Relaxed crystal structures

SrSc2Se4 (P2/m), relaxed in HSEsol:
{"group": "P2/m", "cell": {"a": 6.598, "b": 3.946, "c": 7.419, "beta": 107.07}, "sites": [["Sr", "1a", 0, 0, 0], ["Sc", "1f", 0, 0.5, 0.5], ["Sc", "1g", 0.5, 0, 0.5], ["Se", "2m", 0.2381, 0, 0.7087], ["Se", "2n", 0.2678, 0.5, 0.2845]]}

Sr7HgSc16Se32 (C2/m), relaxed in HSEsol:
{"group": "C2/m", "cell": {"a": 14.68, "b": 15.734, "c": 13.24, "beta": 106.24}, "sites": [["Hg", "2a", 0, 0, 0], ["Sr", "2b", 0, 0.5, 0], ["Sr", "4g", 0, 0.2443, 0], ["Sr", "2c", 0, 0, 0.5], ["Sr", "2d", 0, 0.5, 0.5], ["Sr", "4h", 0, 0.2504, 0.5], ["Sc", "8j", 0.2479, 0.1257, 0.0042], ["Sc", "8j", 0.2492, 0.1252, 0.5], ["Sc", "4i", 0.2491, 0, 0.2503], ["Sc", "4i", 0.2461, 0, 0.7489], ["Sc", "8j", 0.2502, 0.2499, 0.2499], ["Se", "4i", 0.8687, 0, 0.1049], ["Se", "4i", 0.8545, 0, 0.6171], ["Se", "4i", 0.3538, 0, 0.1183], ["Se", "4i", 0.3522, 0, 0.6205], ["Se", "8j", 0.8546, 0.2504, 0.1181], ["Se", "8j", 0.8541, 0.2507, 0.6178], ["Se", "8j", 0.1416, 0.1251, 0.1395], ["Se", "8j", 0.1463, 0.3769, 0.1333], ["Se", "8j", 0.1398, 0.1248, 0.6359], ["Se", "8j", 0.1412, 0.3752, 0.6336]]}

Sr7PdSc16Se32 (P-1), relaxed in HSEsol:
{"group": "P-1", "cell": {"a": 10.578, "b": 10.841, "c": 13.226, "alpha": 100.87, "beta": 101.17, "gamma": 94.13}, "sites": [["Pd", "1a", 0, 0, 0], ["Sr", "1e", 0.5, 0.5, 0], ["Sr", "2i", 0.2437, 0.7576, -0.0048], ["Sr", "1b", 0, 0, 0.5], ["Sr", "1h", 0.5, 0.5, 0.5], ["Sr", "2i", 0.2512, 0.7494, 0.5038], ["Sc", "2i", 0.361, 0.1196, -0.0009], ["Sc", "2i", 0.1187, 0.3717, 0.0041], ["Sc", "2i", 0.3735, 0.1249, 0.5], ["Sc", "2i", 0.1237, 0.3747, 0.5006], ["Sc", "2i", 0.2422, 0.2515, 0.2486], ["Sc", "2i", 0.2446, 0.2448, 0.7512], ["Sc", "2i", 0.497, -0.0034, 0.2493], ["Sc", "2i", 0.0028, 0.5056, 0.2498], ["Se", "2i", 0.8818, 0.8704, 0.1067], ["Se", "2i", 0.8583, 0.8526, 0.6168], ["Se", "2i", 0.3544, 0.3492, 0.117], ["Se", "2i", 0.3549, 0.3497, 0.6216], ["Se", "2i", 0.1117, 0.6046, 0.117], ["Se", "2i", 0.5964, 0.1028, 0.1186], ["Se", "2i", 0.1071, 0.5998, 0.6189], ["Se", "2i", 0.6093, 0.1035, 0.6186], ["Se", "2i", 0.2274, 0.016, 0.1225], ["Se", "2i", 0.013, 0.2762, 0.1441], ["Se", "2i", 0.5205, 0.7705, 0.1327], ["Se", "2i", 0.7692, 0.5268, 0.134], ["Se", "2i", 0.267, 0.0153, 0.6383], ["Se", "2i", 0.0126, 0.2616, 0.6349], ["Se", "2i", 0.5206, 0.7701, 0.6377], ["Se", "2i", 0.7639, 0.5148, 0.6324]]}

Sr7Sc16CrSe32 (P-1), relaxed in HSEsol:
{"group": "P-1", "cell": {"a": 10.683, "b": 10.784, "c": 13.197, "alpha": 101.28, "beta": 101.37, "gamma": 94.37}, "sites": [["Cr", "1a", 0, 0, 0], ["Sr", "1e", 0.5, 0.5, 0], ["Sr", "2i", 0.2485, 0.7515, -0.0024], ["Sr", "1b", 0, 0, 0.5], ["Sr", "1h", 0.5, 0.5, 0.5], ["Sr", "2i", 0.2515, 0.749, 0.5018], ["Sc", "2i", 0.3654, 0.1193, -0.0011], ["Sc", "2i", 0.1192, 0.3693, 0.0009], ["Sc", "2i", 0.3737, 0.1248, 0.501], ["Sc", "2i", 0.1244, 0.3741, 0.5011], ["Sc", "2i", 0.2443, 0.2477, 0.2482], ["Sc", "2i", 0.2431, 0.2432, 0.7517], ["Sc", "2i", 0.4941, -0.0019, 0.2479], ["Sc", "2i", 0.0007, 0.4986, 0.2485], ["Se", "2i", 0.8744, 0.8704, 0.1128], ["Se", "2i", 0.857, 0.855, 0.6177], ["Se", "2i", 0.3523, 0.3501, 0.1169], ["Se", "2i", 0.3535, 0.3517, 0.6221], ["Se", "2i", 0.1091, 0.602, 0.1185], ["Se", "2i", 0.5986, 0.1058, 0.1192], ["Se", "2i", 0.1062, 0.6034, 0.6194], ["Se", "2i", 0.6072, 0.105, 0.619], ["Se", "2i", 0.2439, 0.0122, 0.1276], ["Se", "2i", 0.0121, 0.2613, 0.1356], ["Se", "2i", 0.5215, 0.7695, 0.1331], ["Se", "2i", 0.769, 0.5236, 0.1336], ["Se", "2i", 0.2675, 0.0143, 0.6372], ["Se", "2i", 0.0131, 0.2652, 0.6356], ["Se", "2i", 0.5201, 0.7685, 0.6361], ["Se", "2i", 0.7661, 0.5178, 0.6342]]}

Sr7Sc16TeSe32 (P-1), relaxed in HSEsol:
{"group": "P-1", "cell": {"a": 10.579, "b": 10.969, "c": 13.265, "alpha": 100.48, "beta": 100.88, "gamma": 93.06}, "sites": [["Te", "1a", 0, 0, 0], ["Sr", "1e", 0.5, 0.5, 0], ["Sr", "2i", 0.232, 0.7666, -0.0081], ["Sr", "1b", 0, 0, 0.5], ["Sr", "1h", 0.5, 0.5, 0.5], ["Sr", "2i", 0.2487, 0.7518, 0.5057], ["Sc", "2i", 0.3719, 0.1268, 0.0021], ["Sc", "2i", 0.1265, 0.3827, 0.0074], ["Sc", "2i", 0.3749, 0.1261, 0.5002], ["Sc", "2i", 0.1248, 0.3766, 0.501], ["Sc", "2i", 0.2499, 0.2625, 0.2551], ["Sc", "2i", 0.251, 0.2493, 0.7514], ["Sc", "2i", 0.4971, -0.0036, 0.2504], ["Sc", "2i", 0.0041, 0.5139, 0.2523], ["Se", "2i", 0.8671, 0.8524, 0.1068], ["Se", "2i", 0.8561, 0.8473, 0.6156], ["Se", "2i", 0.3609, 0.3521, 0.1189], ["Se", "2i", 0.357, 0.3492, 0.6195], ["Se", "2i", 0.1083, 0.6101, 0.1148], ["Se", "2i", 0.6018, 0.0965, 0.1178], ["Se", "2i", 0.1049, 0.5969, 0.6181], ["Se", "2i", 0.6096, 0.1003, 0.6163], ["Se", "2i", 0.2467, 0.0278, 0.1348], ["Se", "2i", 0.0245, 0.2938, 0.1503], ["Se", "2i", 0.5135, 0.7703, 0.1324], ["Se", "2i", 0.7673, 0.5233, 0.1357], ["Se", "2i", 0.2678, 0.0193, 0.6382], ["Se", "2i", 0.0159, 0.2603, 0.6336], ["Se", "2i", 0.5164, 0.7695, 0.6359], ["Se", "2i", 0.7623, 0.509, 0.6296]]}

Sr7AuSc16Se32 (C2/m), relaxed in HSEsol:
{"group": "C2/m", "cell": {"a": 14.77, "b": 15.585, "c": 13.199, "beta": 105.62}, "sites": [["Sr", "2a", 0, 0, 0], ["Sr", "2b", 0, 0.5, 0], ["Sr", "2c", 0, 0, 0.5], ["Sr", "4g", 0, 0.2504, 0], ["Sr", "4h", 0, 0.2651, 0.5], ["Au", "2d", 0, 0.5, 0.5], ["Sc", "4i", 0.249, 0, 0.2483], ["Sc", "4i", 0.2564, 0, 0.7451], ["Sc", "8j", 0.2479, 0.3752, 0.5046], ["Sc", "8j", 0.2486, 0.2498, 0.2504], ["Sc", "8j", 0.2498, 0.1247, 0.998], ["Se", "4i", 0.1448, 0, 0.381], ["Se", "4i", 0.1484, 0, 0.8774], ["Se", "4i", 0.3533, 0, 0.1153], ["Se", "4i", 0.3685, 0, 0.6026], ["Se", "8j", 0.1392, 0.3756, 0.1368], ["Se", "8j", 0.1398, 0.1252, 0.1323], ["Se", "8j", 0.1449, 0.2501, 0.3832], ["Se", "8j", 0.1456, 0.1243, 0.633], ["Se", "8j", 0.1456, 0.3754, 0.644], ["Se", "8j", 0.1466, 0.2501, 0.8827]]}

Sr7Sc16TeSe32 (P-1), relaxed in HSEsol:
{"group": "P-1", "cell": {"a": 10.263, "b": 10.261, "c": 14.905, "alpha": 104.87, "beta": 92.08, "gamma": 99.72}, "sites": [["Te", "1a", 0, 0, 0], ["Sr", "1e", 0.5, 0.5, 0], ["Sr", "2i", 0.2383, 0.8306, 0.0026], ["Sr", "2i", 0.1271, 0.8777, 0.4996], ["Sr", "2i", 0.3767, 0.6255, 0.5002], ["Sc", "2i", 0.0582, 0.9883, 0.2525], ["Sc", "2i", 0.3057, 0.7403, 0.2534], ["Sc", "2i", 0.5565, 0.4927, 0.2579], ["Sc", "2i", 0.8103, 0.2517, 0.258], ["Sc", "2i", 0.1739, 0.3645, 0.2534], ["Sc", "2i", 0.4348, 0.1067, 0.2494], ["Sc", "2i", 0.6767, 0.8537, 0.2511], ["Sc", "2i", 0.9298, 0.6113, 0.2524], ["Se", "2i", 0.8337, 0.9957, 0.1435], ["Se", "2i", 0.0843, 0.7395, 0.1507], ["Se", "2i", 0.3317, 0.4899, 0.1545], ["Se", "2i", 0.5826, 0.2452, 0.1501], ["Se", "2i", 0.0266, 0.2359, 0.3578], ["Se", "2i", 0.2781, 0.9917, 0.3555], ["Se", "2i", 0.5272, 0.7431, 0.3598], ["Se", "2i", 0.7773, 0.4938, 0.3621], ["Se", "2i", 0.2067, 0.1155, 0.1407], ["Se", "2i", 0.4651, 0.8593, 0.1449], ["Se", "2i", 0.7149, 0.6151, 0.1514], ["Se", "2i", 0.9616, 0.3687, 0.1501], ["Se", "2i", 0.9, 0.8629, 0.3576], ["Se", "2i", 0.1501, 0.6128, 0.3612], ["Se", "2i", 0.3965, 0.3558, 0.3573], ["Se", "2i", 0.6514, 0.1093, 0.355]]}

SrSc2Se4 (P2/m), no spin, relaxed in HSEsol:
{"group": "P2/m", "cell": {"a": 6.6, "b": 3.941, "c": 7.433, "beta": 107.03}, "sites": [["Sr", "1a", 0, 0, 0], ["Sc", "1f", 0, 0.5, 0.5], ["Sc", "1g", 0.5, 0, 0.5], ["Se", "2m", 0.2377, 0, 0.7084], ["Se", "2n", 0.2676, 0.5, 0.285]]}

Sr5Sc12TeSe24 (P-1), relaxed in HSEsol:
{"group": "P-1", "cell": {"a": 10.243, "b": 11.051, "c": 11.313, "alpha": 98.43, "beta": 103.06, "gamma": 63.13}, "sites": [["Te", "1a", 0, 0, 0], ["Sr", "2i", 0.8402, 0.8554, 0.1466], ["Sr", "2i", 0.668, 0.6764, 0.3258], ["Sr", "1h", 0.5, 0.5, 0.5], ["Sc", "2i", 0.7577, 0.2527, 0.251], ["Sc", "2i", 0.5866, 0.0847, 0.4178], ["Sc", "2i", 0.9263, 0.421, 0.0895], ["Sc", "2i", 0.1728, 0.1796, 0.342], ["Sc", "2i", 0.3346, 0.3483, 0.1747], ["Sc", "1b", 0, 0, 0.5], ["Sc", "1e", 0.5, 0.5, 0], ["Se", "2i", 0.7717, 0.2664, 0.0176], ["Se", "2i", 0.5859, 0.1203, 0.1871], ["Se", "2i", 0.4165, 0.9496, 0.3514], ["Se", "2i", 0.2444, 0.7771, 0.5162], ["Se", "2i", 0.084, 0.6029, 0.6784], ["Se", "2i", 0.9222, 0.4299, 0.8504], ["Se", "2i", 0.0186, 0.0242, 0.2568], ["Se", "2i", 0.841, 0.8529, 0.4262], ["Se", "2i", 0.6655, 0.6763, 0.5901], ["Se", "2i", 0.4972, 0.5104, 0.7668], ["Se", "2i", 0.3395, 0.3553, 0.9408], ["Se", "2i", 0.1865, 0.2029, 0.1197]]}

Sr7Sc16TeSe32 (C2/m), relaxed in HSEsol:
{"group": "C2/m", "cell": {"a": 13.193, "b": 15.789, "c": 15.032, "beta": 108.62}, "sites": [["Te", "2a", 0, 0, 0], ["Sr", "2b", 0, 0.5, 0], ["Sr", "4g", 0, 0.2477, 0], ["Sr", "2c", 0, 0, 0.5], ["Sr", "2d", 0, 0.5, 0.5], ["Sr", "4h", 0, 0.2518, 0.5], ["Sc", "8j", 0.9842, 0.1221, 0.251], ["Sc", "8j", 0.9882, 0.3743, 0.2479], ["Sc", "4i", 0.2412, 0, 0.2491], ["Sc", "4i", 0.7401, 0, 0.2569], ["Sc", "8j", 0.2434, 0.2512, 0.2514], ["Se", "4i", 0.8614, 0, 0.1554], ["Se", "4i", 0.3689, 0, 0.143], ["Se", "8j", 0.8668, 0.2495, 0.1437], ["Se", "4i", 0.113, 0, 0.3547], ["Se", "4i", 0.6082, 0, 0.355], ["Se", "8j", 0.1109, 0.2481, 0.3508], ["Se", "8j", 0.1117, 0.1165, 0.1396], ["Se", "8j", 0.1227, 0.374, 0.1456], ["Se", "8j", 0.8583, 0.1272, 0.3626], ["Se", "8j", 0.8585, 0.3751, 0.3564]]}

Sr5Sc12TeSe24 (P1), relaxed in HSEsol:
{"group": "P1", "cell": {"a": 10.256, "b": 10.944, "c": 11.476, "alpha": 99.28, "beta": 105.98, "gamma": 65.25}, "sites": [["Te", "1a", 0.7769, 0.1311, 0.8276], ["Sr", "1a", 0.841, 0.8461, 0.1492], ["Sr", "1a", 0.1706, 0.1496, 0.8494], ["Sr", "1a", 0.6601, 0.6741, 0.3259], ["Sr", "1a", 0.3229, 0.3322, 0.666], ["Sr", "1a", 0.497, 0.4988, 0.4991], ["Sc", "1a", 0.7512, 0.2524, 0.2597], ["Sc", "1a", 0.2551, 0.7362, 0.7548], ["Sc", "1a", 0.5849, 0.0885, 0.4082], ["Sc", "1a", 0.406, 0.9051, 0.5884], ["Sc", "1a", 0.9219, 0.422, 0.0872], ["Sc", "1a", 0.0831, 0.5767, 0.913], ["Sc", "1a", 0.1621, 0.1713, 0.3363], ["Sc", "1a", 0.8396, 0.8149, 0.6593], ["Sc", "1a", 0.3281, 0.3366, 0.1674], ["Sc", "1a", 0.6736, 0.6534, 0.8306], ["Sc", "1a", -0.0037, 0.001, 0.4904], ["Sc", "1a", 0.4874, 0.5114, 0.0011], ["Se", "1a", 0.7358, 0.2899, 0.0289], ["Se", "1a", 0.2476, 0.7242, 0.9786], ["Se", "1a", 0.5767, 0.1127, 0.1823], ["Se", "1a", 0.4249, 0.8806, 0.8178], ["Se", "1a", 0.4149, 0.9497, 0.3679], ["Se", "1a", 0.5901, 0.0582, 0.6489], ["Se", "1a", 0.2374, 0.7705, 0.5183], ["Se", "1a", 0.7561, 0.2264, 0.4892], ["Se", "1a", 0.0775, 0.5985, 0.677], ["Se", "1a", 0.9187, 0.3975, 0.3184], ["Se", "1a", 0.9143, 0.428, 0.8516], ["Se", "1a", 0.0894, 0.5642, 0.148], ["Se", "1a", -0.0023, 0.0286, 0.2678], ["Se", "1a", 0.0051, 0.9668, 0.7216], ["Se", "1a", 0.828, 0.8547, 0.425], ["Se", "1a", 0.1696, 0.142, 0.5746], ["Se", "1a", 0.66, 0.6817, 0.5939], ["Se", "1a", 0.3354, 0.3156, 0.4024], ["Se", "1a", 0.4991, 0.5093, 0.7667], ["Se", "1a", 0.5001, 0.4831, 0.2346], ["Se", "1a", 0.3325, 0.3474, 0.9341], ["Se", "1a", 0.67, 0.6505, 0.0635], ["Se", "1a", 0.1637, 0.1921, 0.1107], ["Se", "1a", 0.835, 0.7964, 0.8837]]}

Sr7HgSc16Se32 (Cm), relaxed in HSEsol:
{"group": "Cm", "cell": {"a": 14.871, "b": 15.694, "c": 13.272, "beta": 107.02}, "sites": [["Hg", "2a", 0.0221, 0, 0.2046], ["Sr", "2a", 0.5017, 0, -0.0008], ["Sr", "4b", -0.0006, 0.2379, -0.0016], ["Sr", "2a", -0.0011, 0, 0.5111], ["Sr", "2a", 0.4996, 0, 0.5025], ["Sr", "4b", 0.0012, 0.2492, 0.4995], ["Sc", "4b", 0.25, 0.1213, -0.0034], ["Sc", "4b", 0.7483, 0.1322, -0.0057], ["Sc", "4b", 0.2525, 0.1322, 0.5028], ["Sc", "4b", 0.7487, 0.1238, 0.4997], ["Sc", "2a", 0.2577, 0, 0.2482], ["Sc", "2a", 0.75, 0, 0.7533], ["Sc", "2a", 0.2515, 0, 0.7535], ["Sc", "2a", 0.7471, 0, 0.2515], ["Sc", "4b", 0.2508, 0.2496, 0.2488], ["Sc", "4b", 0.7509, 0.2482, 0.7515], ["Se", "2a", 0.8508, 0, 0.1125], ["Se", "2a", 0.1477, 0, 0.8804], ["Se", "2a", 0.8513, 0, 0.6191], ["Se", "2a", 0.1466, 0, 0.3849], ["Se", "2a", 0.3585, 0, 0.1193], ["Se", "2a", 0.6485, 0, 0.8861], ["Se", "2a", 0.3485, 0, 0.6121], ["Se", "2a", 0.6433, 0, 0.3797], ["Se", "4b", 0.8543, 0.2516, 0.118], ["Se", "4b", 0.1438, 0.246, 0.8792], ["Se", "4b", 0.8556, 0.2471, 0.619], ["Se", "4b", 0.1456, 0.2506, 0.3796], ["Se", "4b", 0.1459, 0.1217, 0.1366], ["Se", "4b", 0.8533, 0.1244, 0.8634], ["Se", "4b", 0.1434, 0.3733, 0.1318], ["Se", "4b", 0.8605, 0.3735, 0.8663], ["Se", "4b", 0.1439, 0.1258, 0.6334], ["Se", "4b", 0.8582, 0.1232, 0.3663], ["Se", "4b", 0.1409, 0.3749, 0.6326], ["Se", "4b", 0.8592, 0.3742, 0.3681]]}

Sr7HgSc16Se32 (P1), relaxed in HSEsol:
{"group": "P1", "cell": {"a": 10.851, "b": 10.816, "c": 13.304, "alpha": 101.72, "beta": 101.75, "gamma": 92.9}, "sites": [["Hg", "1a", 0.2486, 0.7576, 0.2473], ["Sr", "1a", 0.4998, 0.4998, 0.0012], ["Sr", "1a", 0.2339, 0.7684, 0.9785], ["Sr", "1a", 0.7678, 0.2352, 0.0008], ["Sr", "1a", 0.0005, 0.0013, 0.4989], ["Sr", "1a", 0.5005, 0.5007, 0.4978], ["Sr", "1a", 0.2471, 0.7498, 0.5213], ["Sr", "1a", 0.7498, 0.2477, 0.4997], ["Sc", "1a", 0.3778, 0.1273, -0.0005], ["Sc", "1a", 0.6254, 0.8755, -0.0027], ["Sc", "1a", 0.1349, 0.3613, -0.0024], ["Sc", "1a", 0.8596, 0.634, -0.0045], ["Sc", "1a", 0.3684, 0.1404, 0.5055], ["Sc", "1a", 0.6375, 0.8665, 0.5019], ["Sc", "1a", 0.1235, 0.3764, 0.5029], ["Sc", "1a", 0.8739, 0.6221, 0.5], ["Sc", "1a", 0.2505, 0.2497, 0.2486], ["Sc", "1a", 0.748, 0.7496, 0.7504], ["Sc", "1a", 0.2523, 0.2526, 0.7557], ["Sc", "1a", 0.7489, 0.749, 0.2442], ["Sc", "1a", 0.5025, 0.0056, 0.2433], ["Sc", "1a", 0.506, 0.0027, 0.7505], ["Sc", "1a", 0.9982, 0.4953, 0.2525], ["Sc", "1a", -0.006, 0.498, 0.7547], ["Se", "1a", 0.8486, 0.854, 0.1176], ["Se", "1a", 0.1525, 0.1433, 0.8814], ["Se", "1a", 0.8585, 0.8516, 0.619], ["Se", "1a", 0.1453, 0.1488, 0.3817], ["Se", "1a", 0.3598, 0.3563, 0.1223], ["Se", "1a", 0.6362, 0.644, 0.8771], ["Se", "1a", 0.3534, 0.3629, 0.6221], ["Se", "1a", 0.6467, 0.6427, 0.3783], ["Se", "1a", 0.1002, 0.6048, 0.1095], ["Se", "1a", 0.9042, 0.4008, 0.8931], ["Se", "1a", 0.6081, 0.1057, 0.1184], ["Se", "1a", 0.3978, 0.9001, 0.877], ["Se", "1a", 0.0985, 0.6013, 0.6235], ["Se", "1a", 0.8956, 0.3938, 0.3812], ["Se", "1a", 0.5975, 0.0967, 0.6083], ["Se", "1a", 0.3988, 0.9013, 0.391], ["Se", "1a", 0.2726, 0.0204, 0.1358], ["Se", "1a", 0.7297, 0.9765, 0.8621], ["Se", "1a", 0.0277, 0.274, 0.1375], ["Se", "1a", 0.9696, 0.728, 0.8619], ["Se", "1a", 0.5088, 0.769, 0.1309], ["Se", "1a", 0.4897, 0.2344, 0.8677], ["Se", "1a", 0.7694, 0.515, 0.1319], ["Se", "1a", 0.2321, 0.4853, 0.8685], ["Se", "1a", 0.268, 0.0233, 0.6345], ["Se", "1a", 0.7312, 0.9792, 0.366], ["Se", "1a", 0.0176, 0.2668, 0.6348], ["Se", "1a", 0.9855, 0.7319, 0.3675], ["Se", "1a", 0.5188, 0.7665, 0.6311], ["Se", "1a", 0.4822, 0.2327, 0.3685], ["Se", "1a", 0.7645, 0.5138, 0.6315], ["Se", "1a", 0.2324, 0.4891, 0.3699]]}
